Relaxed point defects in Zr2N4ZnLi2 (Pm)

Each is one defect in a periodic cell, named by the atoms that it adds and removes. Nearby atoms may have rearranged, and its site needn't be the most stable one. Unless it was free, the lattice is the bulk crystal's, which may come from another functional.

N in place of one Zr atom (Li16N33Zn8Zr15, charge -3, atomic moments summing to 1.4 μB), loosely relaxed in r2SCAN:
72
Lattice="-5.7214 -6.4858 5.3117 5.7214 -6.4858 -5.3117 5.8383 -6.4858 5.3489" pbc="T T T"
Li 3.928 -6.396 -3.546
Zn 7.138 -9.724 -2.521
Li 4.862 -8.114 -2.122
N 3.824 -6.472 -1.454
N 6.721 -8.06 -1.404
N 3.92 -9.715 -1.336
Zr 2.878 -8.134 -0.262
Zr 2.954 -4.851 -0.303
Zr 2.816 -11.397 -0.247
Zr 8.734 -11.347 -0.233
Zr 5.767 -12.946 0.023
Zr 5.743 -9.759 -0.008
Zr -0.002 -6.522 0.026
N 7.804 -12.997 0.943
N 7.728 -9.687 0.88
N 1.966 -6.485 0.906
N 1.943 -3.232 0.94
N 2.219 -12.979 0.975
N 1.965 -9.743 0.959
N -1.06 -8.074 0.998
N 4.754 -8.076 1.002
N -1.04 -4.881 0.981
N 4.83 -11.338 1.064
N -1.136 -1.847 1.318
Li 3.77 -6.493 1.805
Li -2.039 -9.613 1.925
Li -2.056 -6.492 1.914
Li 3.853 -12.986 1.962
Li 3.811 -9.692 1.953
Li -2.048 -3.388 1.957
Zn 1.44 -12.95 2.688
Zn 7.248 -9.806 2.708
Zn 7.234 -16.146 2.782
Zn 1.463 -9.737 2.802
Zn 1.667 -6.411 2.844
Zn 7.501 -12.976 2.862
Li -0.799 -11.287 3.006
Li -0.758 -8.067 3.027
Li -0.792 -4.908 3.033
Li 5.047 -14.587 3.059
Li 5.028 -11.384 3.051
Li 5.023 -7.95 3.168
N 3.571 -6.449 3.717
N 6.931 -8.25 3.828
N 3.992 -16.212 3.938
N 1.018 -11.371 3.916
N -1.785 -6.481 3.942
N 6.813 -14.551 3.954
N 4.003 -12.969 3.967
N 6.799 -11.336 3.96
N -1.746 -9.746 3.97
N 3.992 -9.707 3.961
N 0.988 -8.12 3.953
N 0.931 -4.827 3.955
Zr 2.997 -14.591 5.026
Zr 2.913 -8.062 4.976
Zr -2.872 -8.048 5.044
Zr 3.002 -11.326 5.053
Zr 5.915 -9.725 5.219
Zr 0.122 -12.971 5.34
Zr 0.025 -9.702 5.325
Zr 5.797 -16.361 5.352
N 5.128 -7.575 5.734
N 2.02 -9.752 6.236
N 1.998 -12.962 6.296
N -0.979 -11.366 6.312
N 4.655 -17.636 6.399
N -0.9 -8.11 6.358
Li -1.951 -9.731 7.253
Zn 1.465 -12.968 8.247
Li -0.738 -11.446 8.393
N 1.12 -11.247 9.21

N in place of one Zr atom (Li16N33Zn8Zr15, charge -5), loosely relaxed in r2SCAN:
72
Lattice="-5.7214 -6.4858 5.3117 5.7214 -6.4858 -5.3117 5.8383 -6.4858 5.3489" pbc="T T T"
Li 4.138 -6.513 -3.658
Zn 7.252 -9.758 -2.47
Li 4.901 -8.191 -2.303
N 3.836 -6.514 -1.453
N 3.958 -9.731 -1.351
N 6.727 -8.088 -1.413
Zr 2.843 -11.422 -0.299
Zr 2.914 -8.156 -0.303
Zr 2.888 -4.856 -0.266
Zr 8.773 -11.382 -0.177
Zr 5.766 -9.778 -0.004
Zr 0 -6.521 0.016
N 7.798 -12.992 0.949
N 1.967 -9.781 0.944
N 7.698 -9.645 0.938
N 1.963 -6.51 0.906
N 2.249 -12.984 0.977
N 4.747 -8.108 0.993
N -1.088 -8.031 1.011
N -1.06 -4.908 0.988
N 1.974 -3.248 0.97
N 4.848 -11.363 1.051
N -1.274 -10.987 1.323
Li 3.776 -6.508 1.796
Li 3.885 -12.983 1.947
Li 3.789 -9.759 1.929
Li -2.054 -3.385 1.92
Li -2.099 -9.507 1.982
Zn 7.219 -16.122 2.717
Zn 1.46 -13 2.681
Zn 7.198 -9.814 2.782
Zn 1.426 -9.743 2.784
Zn 7.594 -12.985 2.873
Zn 1.696 -6.525 2.867
Li -0.775 -8.048 3.026
Li -0.75 -4.917 3.017
Li 5.033 -14.591 3.072
Li 5.058 -11.389 3.066
Li -0.874 -11.308 3.136
Li 4.982 -8.037 3.084
N 3.566 -6.582 3.693
N 3.944 -16.2 3.926
N 1.002 -11.407 3.893
N 6.833 -11.4 3.947
N 4.008 -9.758 3.927
N 6.849 -8.225 3.903
N -1.779 -6.506 3.933
N 6.812 -14.597 3.954
N 4.008 -12.979 3.952
N -1.797 -9.738 4.005
N 0.937 -8.162 3.951
N 0.976 -4.869 3.962
Zr 2.992 -11.359 5.023
Zr 3.005 -14.622 5.058
Zr -2.889 -8.072 5.061
Zr 3.03 -8.107 5.072
Zr 5.828 -16.407 5.327
Zr 0.103 -12.99 5.317
Zr 0.033 -9.703 5.308
Zr 0.093 -6.498 5.326
Zr 5.8 -9.624 5.371
N 5.082 -18.334 5.626
N 2.008 -9.792 6.192
N 1.982 -12.964 6.283
N -0.968 -11.399 6.309
N 4.668 -8.351 6.412
N -0.875 -8.131 6.377
Li 3.774 -12.954 7.253
Li -1.888 -9.784 7.257
Zn 1.452 -12.999 8.235
Li -0.718 -11.566 8.561
N 1.245 -11.229 9.099

N in place of one Zr atom (Li16N33Zn8Zr15, charge -2, atomic moments summing to 0.7 μB), loosely relaxed in r2SCAN:
72
Lattice="-5.7214 -6.4858 5.3117 5.7214 -6.4858 -5.3117 5.8383 -6.4858 5.3489" pbc="T T T"
Li 3.875 -6.363 -3.514
Zn 7.152 -9.726 -2.522
Li 4.844 -8.084 -2.08
N 3.811 -6.475 -1.454
N 3.913 -9.708 -1.356
N 6.708 -8.063 -1.406
Zr 2.813 -11.403 -0.251
Zr 2.955 -4.867 -0.297
Zr 8.73 -11.348 -0.212
Zr 2.868 -8.133 -0.25
Zr 5.734 -12.937 0.025
Zr 5.741 -9.75 -0.01
Zr -0.011 -6.544 0.025
N 7.799 -13.017 0.936
N 7.722 -9.688 0.876
N 1.972 -6.483 0.92
N 1.937 -3.233 0.934
N 2.188 -12.989 0.977
N 1.959 -9.748 0.95
N -1.067 -8.078 0.999
N 4.753 -8.084 0.999
N -1.024 -4.866 0.977
N 4.814 -11.337 1.059
N -0.993 -1.738 1.311
Li 3.781 -6.506 1.819
Li -2.036 -9.613 1.93
Li -2.057 -6.488 1.919
Li -2.001 -3.357 1.939
Li 3.833 -13.001 1.967
Li 3.796 -9.701 1.957
Zn 1.461 -12.944 2.713
Zn 7.246 -9.801 2.695
Zn 7.273 -16.153 2.789
Zn 1.416 -9.786 2.773
Zn 1.644 -6.382 2.835
Zn 7.468 -12.999 2.854
Li 5.023 -11.404 3.034
Li -0.804 -11.293 3.02
Li -0.777 -8.068 3.026
Li -0.793 -4.902 3.031
Li 5.048 -14.598 3.053
Li 5.025 -7.981 3.133
N 3.614 -6.472 3.747
N 6.928 -8.251 3.825
N 3.981 -16.215 3.941
N 1.013 -11.374 3.936
N 6.797 -11.344 3.949
N 0.97 -8.13 3.913
N -1.779 -6.477 3.946
N 6.801 -14.559 3.966
N 4.002 -12.968 3.97
N -1.739 -9.746 3.985
N 4.006 -9.691 3.975
N 0.941 -4.831 3.953
Zr 2.804 -8.071 4.88
Zr 2.999 -14.594 5.028
Zr -2.869 -8.05 5.048
Zr 3.012 -11.322 5.065
Zr 5.939 -9.782 5.158
Zr 5.793 -16.367 5.343
Zr 0.13 -12.974 5.347
Zr 0.003 -9.712 5.335
N 5.251 -7.507 5.779
N 2.068 -9.706 6.242
N 2.003 -12.95 6.296
N -0.975 -11.366 6.32
N 4.651 -17.636 6.411
N -0.912 -8.114 6.36
Li -1.957 -9.734 7.261
Zn 1.471 -12.968 8.25
Li -0.734 -11.445 8.399
N 1.12 -11.248 9.207

N in place of one Zr atom (Li16N33Zn8Zr15, charge -4, atomic moments summing to 0.7 μB), loosely relaxed in r2SCAN:
72
Lattice="-5.7214 -6.4858 5.3117 5.7214 -6.4858 -5.3117 5.8383 -6.4858 5.3489" pbc="T T T"
Li 4.056 -6.513 -3.642
Zn 7.204 -9.725 -2.495
Li 4.901 -8.175 -2.303
N 6.73 -8.088 -1.4
N 3.833 -6.512 -1.444
N 3.981 -9.726 -1.341
Zr 2.85 -11.416 -0.293
Zr 8.67 -11.414 -0.298
Zr 2.919 -8.147 -0.305
Zr 2.877 -4.854 -0.259
Zr 5.752 -9.767 0.008
Zr -0.003 -6.506 0.012
N 7.809 -12.966 0.942
N 1.963 -9.771 0.943
N 7.735 -9.705 0.923
N 1.963 -6.509 0.908
N 2.223 -12.976 0.972
N 4.751 -8.108 1.002
N -1.079 -8.047 1.003
N -1.058 -4.905 0.989
N 1.968 -3.243 0.967
N 4.838 -11.361 1.051
N -1.152 -11.04 1.342
Li 3.772 -6.5 1.799
Li 3.78 -9.75 1.94
Li -2.053 -6.475 1.908
Li -2.044 -3.38 1.926
Li 3.861 -12.974 1.956
Li -2.056 -9.549 1.974
Zn 7.231 -16.124 2.711
Zn 1.449 -12.997 2.687
Zn 1.417 -9.75 2.783
Zn 7.226 -9.817 2.777
Zn 1.669 -6.562 2.849
Zn 7.567 -12.977 2.867
Li -0.783 -8.058 3.031
Li -0.743 -4.917 3.02
Li 5.037 -14.582 3.064
Li 5.059 -11.381 3.061
Li 4.986 -8.032 3.083
Li -0.88 -11.34 3.178
N 3.561 -6.549 3.702
N 0.998 -11.407 3.903
N 4.004 -9.749 3.935
N 6.851 -8.227 3.893
N -1.768 -6.506 3.944
N 3.977 -16.226 3.95
N 6.814 -14.599 3.951
N 4.006 -12.984 3.955
N 6.827 -11.397 3.952
N -1.798 -9.745 3.996
N 0.936 -8.162 3.953
N 0.993 -4.864 3.952
Zr 2.995 -11.365 5.026
Zr 3.008 -14.625 5.061
Zr -2.902 -8.073 5.063
Zr 3.023 -8.123 5.084
Zr 5.861 -16.35 5.297
Zr 0.111 -12.987 5.33
Zr 0.027 -9.713 5.305
Zr 0.061 -6.512 5.335
Zr 5.8 -9.613 5.36
N 5.092 -18.311 5.67
N 2.011 -9.782 6.188
N 1.994 -12.982 6.286
N -0.967 -11.395 6.315
N 4.665 -8.334 6.405
N -0.884 -8.131 6.377
Li -1.899 -9.785 7.266
Zn 1.471 -12.997 8.237
Li -0.688 -11.548 8.52
N 1.256 -11.226 9.102

Li in place of one N atom (Li17N31Zn8Zr16, charge +2), loosely relaxed in r2SCAN:
72
Lattice="-5.7214 -6.4858 5.3117 5.7214 -6.4858 -5.3117 5.8383 -6.4858 5.3489" pbc="T T T"
Li 3.824 -6.505 -3.393
Li 6.801 -7.891 -3.341
Zn 7.379 -9.941 -2.391
Li 4.818 -8.191 -2.22
N 3.841 -9.755 -1.395
N 3.798 -6.498 -1.369
N 6.668 -8.223 -1.34
Zr 2.99 -11.322 -0.403
Zr 2.899 -8.109 -0.191
Zr 2.899 -4.909 -0.177
Zr 8.662 -11.344 -0.132
Zr 5.765 -12.993 0.106
Zr 5.818 -9.72 0.063
N 7.768 -12.991 1.029
N -0.975 -11.371 1.022
N 4.694 -11.379 1.013
N 1.931 -9.854 0.999
N 7.755 -9.733 0.997
N -1.04 -8.125 0.991
N 4.749 -8.122 0.999
N 1.992 -6.495 0.999
N -1.045 -4.878 0.988
N 1.935 -3.101 1.016
N -0.96 -1.617 1.018
Li 3.77 -9.843 1.921
Li -1.997 -9.653 1.9
Li 3.861 -6.506 1.919
Li -2 -3.341 1.902
Li 3.664 -13 2.041
Zn 1.311 -11.89 1.965
Zn 7.309 -16.21 2.852
Zn 7.439 -12.984 2.934
Zn 7.323 -9.77 2.868
Zn 1.596 -9.507 2.878
Zn 1.596 -6.488 2.883
Li 5.058 -14.57 3.027
Li 5.065 -11.407 3.023
Li 4.968 -8.211 2.999
Li -0.708 -8.062 2.994
Li -0.698 -4.916 2.995
Li -0.9 -11.296 3.075
N 3.907 -16.245 3.94
N 0.963 -11.275 3.894
N -1.874 -9.725 3.914
N -1.814 -6.501 3.944
N 6.794 -14.628 4.018
N 4.04 -12.987 3.99
N 6.8 -11.347 4.023
N 3.931 -9.729 3.951
N 1.017 -8.063 4.025
N 6.783 -8.087 3.968
N 3.943 -6.498 3.964
N 1.018 -4.93 4.036
Zr -2.729 -8.193 4.911
Zr 2.945 -14.586 4.972
Zr 2.981 -11.39 4.981
Zr 5.671 -6.497 5.093
Zr 0.111 -13.02 5.188
Zr 2.939 -8.149 5.166
Zr 5.807 -16.205 5.335
Zr 5.825 -9.763 5.343
Zr 5.808 -12.986 5.364
Zr 0.088 -9.764 5.369
N 1.995 -12.981 6.201
N -0.965 -11.364 6.299
N 2.029 -9.762 6.288
N -1.026 -8.124 6.319
Li 3.791 -12.983 7.239
Li -1.944 -9.644 7.22
Zn 1.499 -12.983 8.046
Li -0.766 -11.279 8.306
N 1.054 -11.387 9.264

Li in place of one N atom (Li17N31Zn8Zr16, charge +4), loosely relaxed in r2SCAN:
72
Lattice="-5.7214 -6.4858 5.3117 5.7214 -6.4858 -5.3117 5.8383 -6.4858 5.3489" pbc="T T T"
Li 3.689 -6.45 -3.419
Zn 7.197 -9.729 -2.473
Li 4.903 -8.071 -2.283
N 3.819 -6.525 -1.377
N 3.856 -9.753 -1.338
N 6.705 -8.114 -1.311
Zr 8.69 -11.4 -0.334
Zr 2.881 -4.885 -0.299
Zr 2.828 -11.384 -0.206
Zr 2.908 -8.148 -0.208
Zr 5.636 -9.753 -0.066
Zr 11.512 -12.986 0.054
Zr -0.028 -9.737 0.071
Zr 0.126 -6.501 0.097
Zr 5.736 -6.501 0.062
Zr -0.055 -3.261 0.054
N 1.935 -12.977 1.023
N 7.675 -12.94 0.99
N 1.917 -9.753 0.985
N 4.683 -8.129 1.017
N 1.925 -6.501 0.992
N 1.88 -3.284 0.953
N 4.786 -11.374 1.087
N 7.676 -9.805 1.062
Li 6.773 -11.395 1.786
Li 3.774 -12.99 1.865
Li -2.007 -9.877 1.94
Li 3.714 -9.694 1.939
Li -1.999 -6.516 1.888
Li 3.72 -6.483 1.953
Li -2.023 -3.157 1.976
Zn 1.348 -12.988 2.83
Zn 1.438 -6.515 2.843
Zn 7.308 -16.3 2.927
Zn 7.402 -13.274 2.879
Zn 1.532 -9.778 2.88
Li 5.079 -14.908 2.951
Li -0.793 -11.394 3.031
Zn 7.451 -9.566 2.998
Li -0.871 -8.147 3.008
Li 4.989 -8.107 3.033
Li -0.861 -4.895 3.004
Li 4.955 -11.089 3.067
N 6.701 -11.421 3.938
N -1.915 -9.739 3.937
N 3.835 -16.179 3.967
N 6.701 -14.646 4.041
N 0.974 -11.39 4.014
N 3.795 -9.788 3.98
N 0.928 -8.135 3.972
N 6.724 -8.089 4.037
N -1.905 -6.505 3.969
N 3.918 -6.509 3.958
N 0.933 -4.887 3.955
Zr -2.891 -8.11 5.14
Zr 2.937 -8.083 5.057
Zr -0.012 -6.546 5.242
Zr 2.802 -14.789 5.311
Zr 2.792 -11.214 5.315
Zr -0.065 -9.725 5.316
N 4.758 -17.859 6.345
N 4.731 -14.576 6.316
N 1.995 -13.003 6.296
N -1.051 -11.362 6.314
N 4.733 -11.414 6.308
N 1.955 -9.714 6.354
N -1.04 -8.135 6.354
N 4.748 -8.119 6.356
Li -2.057 -9.817 7.244
Zn 1.641 -12.98 8.215
Li -0.706 -11.375 8.33
N 1.036 -11.379 9.333

Li in place of one N atom (Li17N31Zn8Zr16, charge -2), loosely relaxed in r2SCAN:
72
Lattice="-5.7214 -6.4858 5.3117 5.7214 -6.4858 -5.3117 5.8383 -6.4858 5.3489" pbc="T T T"
Zr 5.73 -6.51 -5.221
Zn 7.098 -9.759 -2.528
Li 4.835 -8.102 -2.298
N 6.584 -8.171 -1.379
N 3.74 -6.524 -1.431
N 3.85 -9.763 -1.349
Zr 8.666 -11.334 -0.276
Zr 2.85 -4.887 -0.255
Zr 2.888 -11.371 -0.233
Zr 2.891 -8.146 -0.174
Zr 5.748 -9.673 -0.02
Zr 5.779 -6.492 -0.034
Zr -0.009 -6.516 0.152
N 1.899 -3.27 0.947
N 1.921 -12.979 0.99
N 7.667 -12.948 1.037
N 1.938 -9.775 0.987
N -1.074 -8.137 1.036
N 4.687 -8.144 1.043
N 1.969 -6.509 0.993
N -1.075 -4.885 1.031
N 4.775 -11.395 1.087
N 7.663 -9.785 1.057
Li 6.736 -11.366 1.817
Li 3.782 -12.993 1.904
Li 9.512 -12.953 1.905
Li 3.813 -6.49 1.901
Li -2.073 -3.292 1.94
Li 3.773 -9.786 1.959
Zn 1.427 -9.742 2.834
Zn 7.199 -16.282 2.89
Zn 1.62 -6.515 2.894
Li 5.047 -14.695 3.02
Zn 7.447 -13.185 2.994
Zn 1.727 -12.978 2.979
Li -0.875 -11.367 3.013
Zn 7.475 -9.536 2.988
Li -0.855 -8.139 3.047
Li -0.821 -4.911 3.04
Li 4.916 -11.352 3.138
Li 4.93 -8.125 3.07
N 6.738 -11.377 3.929
N -1.99 -9.726 3.885
N 3.855 -6.51 3.92
N 0.975 -4.893 3.948
N 3.97 -16.214 3.955
N 0.846 -11.306 3.967
N 3.94 -9.767 3.971
N 0.96 -8.129 3.977
N -1.838 -6.505 3.968
N 6.739 -14.67 4.055
N 6.703 -8.066 4.05
Zr 2.88 -14.582 5.034
Zr 2.86 -11.4 5.067
Zr 2.933 -8.155 5.107
Zr -2.845 -8.116 5.126
Zr 5.748 -9.778 5.337
Zr -0.013 -6.549 5.276
Zr 5.787 -16.22 5.375
Zr 0.067 -9.805 5.385
N 1.913 -13.01 6.331
N -1.056 -11.354 6.343
N 4.734 -17.853 6.359
N 1.962 -9.745 6.358
N -1.052 -8.118 6.351
N 4.719 -8.136 6.368
Li 3.801 -16.243 7.209
Li 3.725 -13.003 7.255
Li -2.003 -9.753 7.259
Zn 1.386 -12.972 8.153
Li -0.774 -11.365 8.375
N 1.018 -11.393 9.355

Li in place of one N atom (Li17N31Zn8Zr16, charge -4), loosely relaxed in r2SCAN:
72
Lattice="-5.7214 -6.4858 5.3117 5.7214 -6.4858 -5.3117 5.8383 -6.4858 5.3489" pbc="T T T"
Li 3.632 -6.509 -3.353
Zn 7.252 -9.732 -2.514
Li 4.979 -8.088 -2.309
N 3.91 -9.717 -1.411
N 6.78 -8.08 -1.428
N 3.999 -6.47 -1.399
Zr 2.91 -4.866 -0.365
Zr 2.897 -11.353 -0.34
Zr 2.936 -8.09 -0.312
Zr 8.691 -11.355 -0.234
Zr 5.805 -9.692 -0.025
Zr 0.049 -6.518 0.024
Zr 5.749 -6.5 -0.011
Zr 0.049 -3.216 0.025
N 1.972 -12.996 0.916
N 7.864 -12.989 0.9
N 1.973 -9.71 0.916
N 7.865 -9.718 0.898
N 1.984 -6.481 0.924
N 1.984 -3.253 0.925
N -1.005 -11.353 1.002
N -1.004 -8.115 1.012
N 4.666 -7.999 0.984
N -1.013 -4.867 1.019
N -1.004 -1.619 1.012
Li 4.922 -11.353 1.642
Li -1.996 -6.516 1.899
Li 3.785 -6.447 1.885
Li -1.996 -3.219 1.9
Li 3.726 -13.25 1.954
Li -2.088 -9.711 1.958
Li 3.726 -9.456 1.955
Zn 6.745 -12.795 2.534
Zn 6.747 -9.911 2.534
Zn 7.246 -16.164 2.821
Zn 1.498 -12.926 2.778
Zn 1.496 -9.78 2.778
Zn 1.531 -6.486 2.798
Li 5.033 -14.592 3.014
Li -0.758 -11.353 3.001
Li -0.742 -8.132 3.002
Li 5.034 -8.114 3.014
Li -0.758 -4.867 3.052
Li 4.942 -11.353 3.504
N 4.018 -16.202 3.909
N 1.028 -11.353 3.93
N -1.722 -9.75 3.912
N 1.059 -8.14 3.883
N -1.811 -6.504 3.901
N 4.018 -6.504 3.908
N 1.083 -4.867 3.871
N 6.778 -14.575 3.967
N 3.935 -12.956 4.002
N 3.935 -9.75 4.003
N 6.778 -8.131 3.968
N 6.805 -11.353 4.088
Zr 2.967 -14.616 4.997
Zr -2.786 -8.132 5.001
Zr 2.967 -8.087 4.997
Zr 2.939 -11.354 5.144
Zr 5.837 -16.219 5.341
Zr 0.027 -9.72 5.3
Zr 0.084 -6.529 5.286
Zr 5.837 -6.488 5.341
N 2.029 -12.979 6.29
N -0.981 -11.353 6.335
N 2.03 -9.727 6.289
N -1.056 -8.222 6.295
Li -1.936 -9.773 7.197
Zn 1.525 -13.028 8.133
Li -0.739 -11.353 8.345
N 1.038 -11.353 9.24

Li in place of one N atom (Li17N31Zn8Zr16, charge +3, atomic moments summing to 0.5 μB), loosely relaxed in r2SCAN:
72
Lattice="-5.7214 -6.4858 5.3117 5.7214 -6.4858 -5.3117 5.8383 -6.4858 5.3489" pbc="T T T"
Li 3.846 -6.516 -3.394
Li 6.777 -7.853 -3.326
Zn 7.346 -9.93 -2.403
Li 4.806 -8.207 -2.221
N 3.853 -9.765 -1.401
N 3.775 -6.513 -1.36
N 6.668 -8.225 -1.35
Zr 3.004 -11.309 -0.441
Zr 2.9 -8.098 -0.179
Zr 8.636 -11.348 -0.121
Zr 2.887 -4.915 -0.127
Zr 5.752 -13.004 0.1
Zr 5.826 -9.717 0.065
N 7.775 -12.98 1.043
N 4.689 -11.386 1.005
N 1.942 -9.919 1.024
N 7.766 -9.741 0.999
N -1.037 -8.129 0.977
N 4.748 -8.13 0.995
N 1.99 -6.514 1.012
N -1.048 -4.874 0.978
N 1.937 -3.093 1.015
N -0.954 -1.61 1.013
N -0.91 -11.408 1.052
Zn 1.057 -11.627 1.927
Li 3.794 -9.877 1.906
Li -1.976 -9.646 1.904
Li 3.878 -6.517 1.921
Li -1.997 -3.366 1.904
Li 3.652 -12.962 2.052
Zn 7.313 -16.217 2.85
Zn 7.337 -9.789 2.871
Zn 1.727 -9.446 2.915
Zn 1.631 -6.488 2.906
Li 5.075 -14.544 3.007
Zn 7.476 -12.987 2.956
Li 5.082 -11.414 3.018
Li 4.959 -8.235 2.986
Li -0.672 -8.064 2.979
Li -0.674 -4.935 2.984
Li -0.981 -11.319 3.131
N 0.944 -11.282 3.895
N -1.877 -9.737 3.911
N 3.906 -9.723 3.94
N -1.793 -6.509 3.941
N 3.953 -16.247 3.972
N 6.799 -14.636 4.028
N 4.037 -12.989 3.98
N 6.802 -11.352 4.04
N 1.027 -8.057 4.045
N 6.787 -8.098 3.957
N 3.934 -6.498 3.953
N 1.042 -4.926 4.044
Zr -2.716 -8.207 4.883
Zr 2.95 -14.582 4.979
Zr 2.974 -11.394 4.973
Zr 5.642 -6.514 5.034
Zr 0.108 -13.023 5.184
Zr 2.925 -8.153 5.212
Zr 5.784 -16.187 5.279
Zr 5.827 -9.755 5.336
Zr 5.794 -12.979 5.36
Zr 0.083 -9.781 5.36
N 1.994 -12.988 6.189
N -0.968 -11.369 6.303
N 2.027 -9.771 6.292
N -1.034 -8.128 6.314
Li 3.793 -12.988 7.237
Li -1.946 -9.629 7.242
Zn 1.494 -12.992 8.029
Li -0.763 -11.28 8.295
N 1.065 -11.406 9.254

Li in place of one N atom (Li17N31Zn8Zr16, charge -1, atomic moments summing to 0.7 μB), loosely relaxed in r2SCAN:
72
Lattice="-5.7214 -6.4858 5.3117 5.7214 -6.4858 -5.3117 5.8383 -6.4858 5.3489" pbc="T T T"
Zr 5.731 -6.51 -5.218
Zn 7.096 -9.752 -2.52
Li 4.839 -8.1 -2.3
N 6.577 -8.159 -1.363
N 3.743 -6.524 -1.428
N 3.854 -9.764 -1.349
Zr 8.667 -11.346 -0.283
Zr 2.844 -4.886 -0.266
Zr 2.887 -11.365 -0.235
Zr 2.883 -8.149 -0.185
Zr 5.727 -9.682 -0.023
Zr 5.756 -6.495 -0.031
Zr 0.005 -6.519 0.162
N 1.925 -12.978 0.989
N 7.67 -12.949 1.036
N 1.931 -9.772 0.994
N 7.676 -9.776 1.039
N -1.074 -8.129 1.027
N 4.698 -8.133 1.035
N 1.974 -6.51 0.992
N -1.075 -4.896 1.019
N 1.892 -3.272 0.951
N 4.78 -11.391 1.081
Li 6.743 -11.358 1.816
Li 3.782 -12.994 1.907
Li 9.512 -12.951 1.91
Li 3.798 -6.49 1.907
Li -2.066 -3.286 1.938
Li 3.763 -9.785 1.963
Zn 1.435 -9.751 2.846
Zn 7.211 -16.286 2.877
Zn 1.604 -6.514 2.891
Li 5.042 -14.688 3.028
Zn 7.436 -13.189 2.988
Zn 1.729 -12.981 2.976
Li -0.868 -11.371 3.013
Zn 7.488 -9.527 2.979
Li -0.854 -8.137 3.047
Li -0.823 -4.914 3.038
Li 4.915 -11.356 3.143
Li 4.936 -8.127 3.067
N 6.742 -11.361 3.928
N -1.979 -9.725 3.891
N 3.843 -6.512 3.926
N 3.94 -16.213 3.961
N 6.741 -14.682 4.05
N 0.843 -11.322 3.982
N 3.909 -9.771 3.977
N 0.952 -8.13 3.984
N 6.706 -8.066 4.046
N -1.844 -6.504 3.971
N 0.966 -4.891 3.954
Zr 2.878 -14.591 5.051
Zr 2.858 -11.397 5.083
Zr -2.847 -8.119 5.125
Zr 2.933 -8.143 5.102
Zr 5.759 -9.774 5.341
Zr -0.011 -6.547 5.283
Zr 5.799 -16.226 5.38
Zr 0.043 -9.798 5.378
N 1.92 -13.006 6.327
N -1.043 -11.362 6.337
N 1.969 -9.755 6.337
N -1.045 -8.125 6.348
N 4.742 -17.854 6.351
N 4.728 -8.135 6.36
Li 3.812 -16.251 7.21
Li 3.732 -13.005 7.266
Li -2.016 -9.753 7.264
Zn 1.412 -12.971 8.159
Li -0.768 -11.363 8.372
N 1.019 -11.389 9.345

Li in place of one N atom (Li17N31Zn8Zr16, charge -3, atomic moments summing to 0.6 μB), loosely relaxed in r2SCAN:
72
Lattice="-5.7214 -6.4858 5.3117 5.7214 -6.4858 -5.3117 5.8383 -6.4858 5.3489" pbc="T T T"
Li 3.618 -6.501 -3.353
Zn 7.267 -9.731 -2.504
Li 4.984 -8.085 -2.318
N 3.899 -9.722 -1.414
N 6.766 -8.08 -1.415
N 3.984 -6.47 -1.397
Zr 2.889 -11.353 -0.379
Zr 2.921 -4.867 -0.373
Zr 2.938 -8.085 -0.336
Zr 8.704 -11.354 -0.242
Zr 0.004 -9.732 0.001
Zr 5.826 -9.694 -0.018
Zr 0.066 -6.516 0.038
Zr 5.758 -6.494 -0.011
Zr 0.066 -3.218 0.038
Zr 0.003 -0.002 0
N 1.987 -12.99 0.917
N 7.844 -12.981 0.893
N 1.987 -9.716 0.918
N 7.845 -9.725 0.893
N 1.99 -6.489 0.933
N 1.99 -3.245 0.933
N -1.012 -11.353 0.995
N -1.011 -8.116 1.003
N 4.688 -8 0.964
N -1.014 -4.867 1.008
N -1.011 -1.618 1.003
Li 4.836 -11.353 1.695
Li 3.731 -13.28 1.945
Li 3.731 -9.427 1.945
Li -1.998 -6.512 1.897
Li 3.793 -6.45 1.88
Li -1.998 -3.223 1.896
Li -2.103 -9.719 1.958
Zn 6.732 -12.793 2.544
Zn 6.734 -9.915 2.543
Zn 7.248 -16.157 2.82
Zn 1.525 -12.921 2.787
Zn 1.526 -9.785 2.788
Zn 1.546 -6.488 2.807
Li 5.037 -14.598 3.018
Li -0.752 -11.353 2.99
Li -0.737 -8.136 2.993
Li 5.037 -8.109 3.018
Li -0.755 -4.867 3.032
Li 4.949 -11.353 3.54
N 4.01 -16.203 3.906
N 1.018 -11.353 3.934
N -1.737 -9.751 3.914
N 1.045 -8.14 3.897
N -1.821 -6.498 3.898
N 4.011 -6.503 3.906
N 1.054 -4.867 3.896
N 6.776 -14.577 3.976
N 3.909 -12.958 3.98
N 3.909 -9.748 3.98
N 6.777 -8.13 3.976
N 6.804 -11.353 4.095
Zr 2.973 -14.611 5.016
Zr -2.783 -8.136 4.976
Zr 2.974 -8.094 5.016
Zr 2.936 -11.353 5.14
Zr 0.036 -9.726 5.3
Zr 0.105 -6.527 5.293
N 2.029 -12.979 6.29
N -0.964 -11.353 6.319
N 2.029 -9.727 6.289
N -1.033 -8.22 6.276
Li -1.929 -9.77 7.192
Zn 1.527 -13.034 8.132
Li -0.732 -11.353 8.342
N 1.04 -11.353 9.246
